Relaxed structures: amorphous Zn56Ge30W14 oxide

A learned potential made each cell by melting and quenching, and DFT then relaxed it at 0 K.

A cell of the glass, with its volume free (Ge12O61W5Zn22), relaxed in r2SCAN+rVV10:
100
Lattice="11.1298 0 0 0 11.1298 0 0 0 11.1298" pbc="T T T"
O 8.425 10.15 0.002
O 5.488 5.614 0.199
O 7.784 3.589 0.515
Ge 10.072 5.575 0.66
O 6.702 0.798 0.984
O 2.92 1.452 0.979
O 9.776 1.512 0.966
Ge 1.988 2.939 1.031
O 0.523 6.39 0.98
W 6.253 10.174 0.977
O 3.278 4.248 1.143
Zn 7.181 5.347 1.089
O 8.713 6.61 1.101
W 1.049 8.158 1.092
Zn 8.914 8.585 1.095
Ge 8.949 2.888 1.64
O 10.776 9.014 1.723
O 10.056 4.259 1.821
O 4.699 10.136 1.937
O 7.287 9.231 2.064
O 2.399 8.259 2.235
O 5.282 2.768 2.429
Zn 4.171 0.955 2.472
O 1.222 3.095 2.592
Zn 4.352 4.375 2.89
O 6.452 5.279 2.921
O 8.22 2.462 3.172
Zn 4.009 8.76 3.205
Ge 6.52 2.216 3.568
O 5.861 0.606 3.741
O 2.642 0.829 3.761
O 5.616 7.897 3.765
O 8.453 7.109 3.872
Ge 1.913 2.39 4.052
O 3.867 5.865 4.057
W 6.764 6.606 4.118
O 3.243 3.456 4.564
Zn 1.93 10.424 4.81
Zn 9.842 6.156 4.85
O 3.599 9.552 4.905
O 11.114 10.355 4.866
O 6.363 3.053 5.117
O 0.643 2.323 5.22
Zn 5.144 10.863 5.23
O 11.013 7.556 5.302
O 9.55 4.425 5.361
W 3.164 5.448 5.672
O 6.676 5.869 5.742
O 1.379 5.224 5.777
O 8.664 9.427 5.764
Zn 7.769 4.097 5.926
Ge 10.363 9.118 5.864
Zn 4.652 2.782 5.955
Zn 11.09 0.753 6.094
O 6.031 9.347 6.089
Zn 0.003 3.812 6.258
Zn 4.294 8.66 6.549
O 4.375 1.031 6.569
O 3.283 7.035 6.556
O 7.689 0.552 6.74
O 1.679 11.084 6.69
O 4.093 4.432 6.804
Ge 7.426 9.869 7.01
Zn 0.573 6.963 7.057
O 10.92 8.889 7.547
Ge 3.078 0.391 7.573
O 9.785 6.141 7.606
O 10.214 1.274 7.67
O 8.138 3.295 7.732
Ge 8.508 1.568 7.881
O 8.127 8.387 8.014
O 3.765 9.96 8.106
O 0.289 3.619 8.172
Zn 9.61 4.232 8.555
O 6.613 10.309 8.556
O 1.339 6.632 8.706
Zn 3.166 6.935 8.765
O 4.828 7.861 8.809
O 2.54 1.379 8.909
W 9.039 7.16 8.915
Zn 0.599 1.862 9.131
Zn 0.176 9.511 9.311
Ge 5.182 9.622 9.269
Zn 1.273 4.812 9.408
O 3.296 5.138 9.603
O 7.661 6.236 9.58
O 8.274 1.422 9.678
O 10.921 0.156 10.017
O 10.117 5.343 10.07
Zn 5.955 6.962 10.064
O 10.006 8.093 10.133
O 4.986 2.88 10.286
Zn 3.763 1.269 10.391
O 4.888 10.869 10.498
O 1.08 3.239 10.717
O 1.541 8.869 10.67
Ge 9.359 0.421 10.772
Zn 6.707 2.218 10.766
Ge 4.31 4.423 10.795
O 6.073 8.78 10.816

A cell of the glass, with its volume free (Ge11O61W6Zn21), relaxed in r2SCAN+rVV10:
99
Lattice="10.7365 0 0 0 10.7365 0 0 0 10.7365" pbc="T T T"
O 5.298 1.624 0.012
W 9.332 3.263 0.047
Zn 6.683 5.127 0.058
O 8.672 5.038 0.222
O 6.85 9.854 0.42
O 0.293 3.444 0.527
O 10.148 9.39 0.534
O 10.655 6.746 0.772
Zn 6.588 8.057 0.882
O 5.106 4.618 0.969
Ge 5.67 0.17 1.056
Zn 1.221 5.224 1.108
O 4.573 7.429 1.103
Ge 9.804 0.234 1.165
O 4.069 10.179 1.159
Zn 2.325 0.472 1.315
Ge 0.431 8.281 1.422
O 2.09 8.758 1.351
O 8.459 2.71 1.527
Zn 4.971 2.806 1.678
O 0.503 0.946 1.893
Ge 4.256 5.87 1.896
O 3.085 2.13 2.052
Zn 9.243 5.981 2.125
O 7.588 7.02 2.239
O 2.632 5.602 2.442
O 5.913 1.15 2.519
O 8.65 10.698 2.487
Zn 0.281 2.826 2.573
Zn 3.728 8.779 2.609
O 10.651 4.841 2.75
O 10.696 8.213 3.15
Zn 7.788 1.929 3.258
O 5.298 6.146 3.348
O 5.514 8.896 3.437
O 4.589 3.629 3.548
O 7.095 3.799 3.544
Ge 6.646 7.533 3.702
Ge 3.191 2.523 3.765
O 9.828 2.148 4.006
O 2.391 9.3 4.024
Zn 1.291 5.192 4.094
O 1.623 3.2 4.175
Ge 8.682 10.094 4.185
Zn 5.562 0.021 4.343
O 7.948 8.514 4.522
W 5.915 4.6 4.613
O 7.502 0.548 4.727
O 3.869 1.306 4.777
W 0.972 8.575 4.763
O 1.442 6.868 4.948
O 10.302 10.057 4.889
O 6.883 6.263 5.042
W 10.607 2.449 5.628
O 4.192 4.917 5.574
O 0.021 4.231 5.968
O 6.498 3.812 6.115
O 3.9 7.718 6.197
O 9.926 7.746 6.184
O 5.202 10.477 6.273
O 1.2 1.488 6.364
Zn 8.117 7.044 6.369
Zn 4.292 1.446 6.635
O 9.253 2.022 6.646
O 1.218 9.157 6.589
Ge 3.943 6.13 6.778
O 8.725 10.147 7.073
Zn 6.823 10.195 7.121
Zn 3.929 9.263 7.24
O 6.938 8.225 7.404
W 10.164 9.124 7.365
O 3.109 0.227 7.741
Zn 10.019 4.619 7.676
O 2.594 5.449 7.71
Zn 6.881 4.599 7.808
O 8.407 5.72 7.791
O 5.295 5.969 8.037
O 4.517 2.674 8.188
O 0.013 0.118 8.314
O 6.942 0.995 8.427
Zn 8.913 1.206 8.442
W 1.645 0.945 8.49
O 1.637 2.711 8.693
Ge 5.985 7.532 8.66
O 9.772 8.288 8.846
O 9.376 3.169 8.951
Zn 3.162 3.891 8.978
O 0.143 5.715 8.969
Ge 1.767 6.295 9.106
O 4.765 8.709 9.054
Ge 5.898 2.148 9.174
O 2.069 7.969 9.226
O 6.773 3.633 9.5
Zn 9.176 6.555 9.578
O 6.985 6.938 10.017
O 1.981 0.422 10.14
O 2.554 5.226 10.319
O 9.316 1.214 10.493
Zn 3.4 8.589 10.513

A cell of the glass, with its volume free (Ge12O61W5Zn22), relaxed in r2SCAN+rVV10:
100
Lattice="10.8561 0 0 0 10.8561 0 0 0 10.8561" pbc="T T T"
O 5.564 0.828 0.133
Ge 0.652 5.38 0.066
Zn 8.711 6.541 0.238
O 2.804 0.034 0.429
Ge 5.599 7.338 0.398
Zn 0.409 2.31 0.555
O 2.318 5.244 0.589
O 9.185 8.443 0.609
Zn 7.309 10.787 0.697
O 4.645 4.335 0.841
Zn 3.049 9.018 0.993
O 10.307 5.84 1.245
O 6.961 6.508 1.163
O 1.213 8.744 1.543
O 4.55 8.058 1.566
O 1.796 2.848 1.759
Ge 3.183 3.948 1.796
Zn 6.241 4.721 1.799
Zn 5.52 1.62 1.984
O 8.029 4.051 2.028
O 7.416 1.326 2.15
O 7.179 9.428 2.211
O 10.171 2.165 2.259
Ge 8.787 8.676 2.316
Ge 8.547 2.513 2.747
O 4.315 2.781 2.748
O 4.944 10.713 2.703
Zn 9.286 5.392 2.835
O 9.894 9.883 2.997
Ge 0.686 9.231 3.14
O 2.808 4.903 3.294
O 9.193 7.304 3.299
Zn 0.667 2.915 3.429
O 5.374 5.641 3.401
O 1.68 10.559 3.661
W 5.825 9.587 3.763
O 10.61 4.626 4.126
Zn 1.2 5.882 4.154
O 0.86 7.858 4.264
O 6.936 8.041 4.338
Zn 3.727 2.138 4.374
O 8.678 2.791 4.53
O 7.908 5.326 4.494
Ge 4.024 5.306 4.63
Ge 6.544 6.377 4.552
O 4.43 8.824 4.58
O 1.757 2.162 4.809
O 6.685 10.698 4.872
Zn 9.805 7.638 5.148
Ge 1.922 0.355 5.304
O 4.343 3.725 5.414
O 2.692 6.185 5.421
O 3.694 0.578 5.497
Zn 2.865 8.106 5.482
W 9.108 4.259 5.74
O 5.296 6.17 5.779
O 9.704 9.387 6.057
O 1.892 9.591 6.217
Zn 8.183 10.633 6.156
O 9.608 6.068 6.307
O 0.553 0.673 6.501
Zn 1.179 2.63 6.74
O 10.41 3.514 6.703
Zn 4.898 0.153 6.93
O 7.777 4 6.876
Ge 4.374 3.235 7.15
Ge 0.288 9.763 7.061
O 5.588 1.969 7.217
O 6.605 10.013 7.424
O 3.507 7.828 7.534
O 0.645 7.886 7.532
O 8.733 1.045 7.574
O 2.804 2.739 7.58
Zn 4.901 6.457 7.678
Zn 7.299 2.353 7.989
O 6.578 7.341 7.992
O 4.946 4.54 8.191
Zn 9.681 6.551 8.203
O 8.886 8.358 8.533
W 2.09 7.353 8.568
O 2.409 5.617 8.717
W 7.192 8.847 8.697
O 3.993 10.837 8.661
O 10.802 10.156 8.811
Ge 9.429 0.429 9.09
Zn 6.659 4.96 9.302
O 8.533 5.601 9.447
O 7.298 3.17 9.706
O 0.336 6.767 9.781
O 8.016 10.474 9.8
Zn 9.105 3.601 9.945
Zn 3.753 4.674 9.941
O 5.118 6.289 9.927
O 2.387 8.359 10.009
O 3.425 2.564 10.111
W 3.929 0.875 10.198
O 0.122 3.898 10.179
O 9.902 1.595 10.251
O 6.273 8.742 10.32
Zn 0.152 8.516 10.781

A cell of the glass, with its volume free (Ge11O62W6Zn22), relaxed in r2SCAN+rVV10:
101
Lattice="10.8569 0 0 0 10.8569 0 0 0 10.8569" pbc="T T T"
O 3.965 5.636 0.28
O 0.294 9.362 0.421
Ge 7.866 1.699 0.56
Zn 4.952 1.176 0.699
O 9.362 5.973 0.668
O 8.583 3.233 0.954
O 8.084 8.115 1.6
O 2.792 10.118 1.623
O 0.408 1.718 1.735
O 1.174 4.739 1.817
O 6.718 5.685 1.782
Zn 0.916 10.656 1.829
O 7.486 0.737 1.938
Zn 4.811 6.2 2.004
O 2.635 7.136 2.143
O 4.961 8.187 2.087
W 8.261 6.432 2.226
O 2.853 2.773 2.346
Zn 6.592 9.026 2.467
O 5.049 1.357 2.57
Ge 1.129 3.085 2.59
Ge 1.173 6.297 2.707
O 10.623 7.406 2.664
Ge 3.34 8.753 2.659
O 9.351 4.854 2.913
Zn 8.947 0.332 3.287
O 10.582 10.272 3.288
Ge 3.717 1.868 3.574
Zn 6.72 1.697 3.66
O 4.363 5.474 3.71
O 7.57 9.858 3.797
O 8.695 2.149 3.915
Ge 0.057 8.675 3.919
O 1.843 8.84 3.924
O 7.921 6.776 3.975
O 6.861 3.832 4.227
Ge 8.712 3.858 4.184
O 4.161 9.359 4.193
O 0.756 3.005 4.282
O 2.738 0.707 4.44
O 1.315 5.957 4.389
Ge 5.342 4.483 4.778
O 4.378 2.944 4.855
Zn 3.139 6.13 5.116
O 6 0.733 5.26
Zn 1.126 1.326 5.367
O 10.175 8.255 5.42
Ge 7.104 10.219 5.457
Zn 0.607 4.522 5.631
O 9.442 4.489 5.634
W 2.966 9.585 5.63
Zn 8.539 7.271 5.723
O 8.675 0.147 5.794
O 1.272 10.148 6.066
O 5.162 5.482 6.214
O 2.984 7.882 6.241
O 6.998 8.658 6.18
Zn 4.641 1.493 6.529
O 2.346 5.034 6.551
O 10.829 1.65 6.836
O 3.941 10.471 6.838
O 2.488 2.196 6.911
Zn 6.123 7.058 6.901
Zn 10.732 9.168 7.087
Ge 9.286 0.942 7.237
O 7.917 6.303 7.245
Zn 8.959 4.262 7.49
Zn 1.887 6.627 7.528
O 5.145 2.934 7.649
Zn 3.913 4.346 7.577
O 0.175 4.028 7.717
O 8.363 2.3 7.846
O 6.34 0.173 8.009
O 0.297 7.474 8.044
W 1.376 2.742 8.197
O 5.265 8.33 8.228
O 9.612 10.328 8.175
O 3.648 6.211 8.49
Zn 6.608 2.318 8.6
Zn 8.204 6.646 9.126
O 1.708 9.17 9.145
W 5.516 9.915 9.093
O 2.553 3.743 9.211
O 1.097 1.353 9.317
O 8.495 4.695 9.313
O 6.326 6.503 9.821
O 9.368 8.067 9.758
W 4.592 6.805 9.895
W 0.393 8.122 9.921
Zn 8.772 9.897 9.913
O 4.284 0.166 10.012
O 6.822 9.615 10.243
O 0.121 3.727 10.45
O 9.097 0.821 10.529
O 6.383 1.956 10.507
O 4.17 8.458 10.454
Zn 2.743 9.894 10.54
O 1.2 6.667 10.561
Zn 10.749 1.775 10.723
Zn 1.86 4.815 10.702
Ge 9.391 4.405 10.772

A cell of the glass, with its volume free (Ge12O60W5Zn21), relaxed in r2SCAN+rVV10:
98
Lattice="10.6713 0 0 0 10.6713 0 0 0 10.6713" pbc="T T T"
O 3.532 1.36 0.13
Zn 6.814 0.091 0.203
Ge 4.197 3.049 0.234
O 7.994 9.196 0.161
O 9.915 3.514 0.331
O 3.178 6.853 0.44
Zn 6.928 7.415 0.507
Zn 1.603 0.577 0.618
O 5.082 9.976 0.665
O 2.83 4.003 0.833
O 8.276 1.053 0.932
Zn 7.424 2.819 1.228
Zn 0.393 6.589 1.32
O 5.484 3.26 1.407
O 9.245 5.627 1.548
O 2.32 9.754 1.579
Ge 8.962 9.753 1.59
O 1.056 2.008 1.805
O 9.895 8.193 1.787
Ge 1.793 3.539 2.14
Ge 3.996 9.889 2.053
O 10.469 10.627 2.08
Ge 3.357 6.898 2.182
O 6.758 6.747 2.304
O 0.681 4.791 2.521
Zn 6.116 4.874 2.562
O 1.716 7.14 2.612
O 4.339 8.295 2.779
Zn 0.854 8.885 2.757
O 7.855 3.822 2.854
Ge 9.536 4.47 2.943
O 7.9 9.481 2.952
O 4.419 0.498 3.126
O 4.216 5.673 3.119
Zn 8.499 7.41 3.178
Ge 0.196 1.242 3.318
O 2.642 3.194 3.672
O 10.135 2.832 3.75
Zn 5.683 7.21 3.902
O 1.802 0.701 3.968
Ge 3.439 1.588 4.122
O 7.457 1.595 4.089
O 9.515 5.893 4.119
O 4.987 2.655 4.232
Zn 8.267 10.555 4.492
O 0.185 8.144 4.566
O 10.116 0.381 4.746
O 6.405 4.773 4.705
Zn 3.287 4.73 4.757
W 6.642 2.911 4.94
O 7.28 7.903 4.969
O 2.205 6.381 5.201
W 0.372 6.331 5.35
Zn 0.987 9.797 5.256
O 2.945 9.245 5.49
O 0.425 4.551 5.657
Zn 10.276 2.792 5.79
O 3.515 1.325 5.862
O 5.102 7.209 5.899
O 8.393 3.363 6.025
O 7.153 10.297 6.081
Zn 5.524 5.35 6.411
Zn 3.232 7.535 6.412
W 6.446 8.636 6.436
O 3.909 4.35 6.487
O 6.114 2.296 6.595
Ge 3.338 10.451 6.76
O 10.657 6.891 6.975
O 4.904 9.503 7.139
O 1.469 10.128 7.198
O 0.016 1.623 7.269
Zn 4.207 2.723 7.448
Zn 7.142 0.853 7.68
Ge 8.1 3.778 7.719
O 6.799 4.939 7.762
O 7.365 8.118 7.823
O 8.935 10.447 8.08
W 0.029 0.092 8.238
O 3.519 0.881 8.223
O 2.87 6.998 8.284
O 9.468 4.608 8.466
O 8.077 2.284 8.646
Zn 0.952 7.21 8.693
O 0.049 8.911 8.978
Zn 8.843 8.414 9.147
O 5.972 0.491 9.225
O 4.649 3.593 9.319
Zn 5.989 5.065 9.52
O 3.407 9.269 9.495
Ge 3.853 7.557 9.644
Ge 4.315 0.112 9.672
O 5.512 6.991 9.768
O 0.317 0.852 9.882
O 8.317 6.703 9.99
Zn 9.308 1.937 10.13
O 0.281 6.071 10.125
W 9.298 5.114 10.289
O 7.518 4.337 10.515

A cell of the glass, with its volume free (Ge12O61W5Zn22), relaxed in r2SCAN+rVV10:
100
Lattice="10.9646 0 0 0 10.9646 0 0 0 10.9646" pbc="T T T"
Zn 10.286 3.075 0.207
O 6.839 8.167 0.208
O 2.359 8.4 0.238
O 5.994 0.875 0.285
O 1.274 2.899 0.427
O 2.683 5.518 0.546
Ge 3.296 10.115 0.486
Zn 6.511 10.048 0.572
W 9.529 10.414 0.833
O 3.554 1.084 0.874
O 10.097 1.134 0.951
O 0.098 6.928 0.967
W 5.002 2.307 1.151
Ge 9.57 6.098 1.364
Ge 0.883 8.718 1.463
O 4.7 9.439 1.458
O 1.805 10.41 1.451
Zn 1.684 1.395 1.688
O 9.95 4.401 1.677
O 8.014 10.029 1.861
O 3.845 3.358 2.068
Zn 1.766 6.138 2.147
O 10.384 9.447 2.313
O 6.18 2.23 2.597
O 8.661 6.741 2.727
O 1.343 7.863 2.991
Zn 7.711 8.457 2.957
Zn 0.148 3.808 3.053
Ge 4.867 9.331 3.227
O 1.211 2.237 3.315
O 8.616 1.865 3.48
O 1.604 5 3.682
O 5.887 7.999 3.733
O 3.224 9.456 3.698
O 5.998 10.618 3.653
Zn 2.94 3.339 3.785
Ge 5.648 1.316 4.016
Zn 10.55 8.455 4.141
O 3.982 1.543 4.251
O 8.669 9.092 4.509
Zn 8.618 5.957 4.593
O 7.746 4.196 4.669
W 8.615 2.648 5.008
O 10.276 3.408 5.064
Zn 0.894 2.358 5.242
Zn 1.055 6.022 5.241
Ge 2.33 9.274 5.2
O 10.241 6.821 5.287
O 0.636 9.712 5.303
O 6.656 1.772 5.425
O 2.633 3.119 5.745
Zn 6.311 8.073 5.725
O 2.447 7.585 5.8
Ge 8.38 10.207 5.803
O 9.197 0.811 5.887
Zn 3.223 1.294 6.121
O 7.485 6.602 6.09
O 3.241 10.311 6.234
O 6.751 9.937 6.313
O 1.087 1.057 6.567
Zn 6.23 5.323 6.763
O 4.271 5.7 6.872
O 1.398 5.274 7.019
O 9.515 9.463 7.006
O 8.007 2.926 7.12
Zn 9.234 7.394 7.057
Zn 4.942 10.139 7.143
Ge 6.255 2.072 7.219
Zn 3.062 4.171 7.242
Ge 3.505 7.222 7.227
O 4.932 8.239 7.161
W 0.051 10.697 7.239
O 4.702 1.097 7.435
O 5.441 3.616 7.396
O 9.669 4.979 7.646
O 1.216 9.749 8.126
Ge 0.249 5.626 8.261
O 10.285 0.671 8.548
Ge 8.502 3.994 8.469
O 10.692 7.268 8.479
O 6.848 1.106 8.576
O 7.723 7.725 8.607
O 2.623 7.233 8.734
O 7.138 5.06 8.83
O 3.195 3.906 9.222
Zn 8.58 1.082 9.286
Zn 5.127 4.41 9.252
Zn 5.18 0.591 9.45
Zn 1.031 8.354 9.465
O 8.957 2.964 9.797
O 0.509 4.76 9.765
O 3.965 10.157 9.837
O 5.298 6.364 9.91
W 7.108 6.87 9.99
O 8.435 10.423 10.348
Zn 3.517 6.955 10.45
Ge 2.041 4.21 10.51
O 5.523 3.456 10.877
O 8.504 6.015 10.896
O 10.848 9.374 10.887
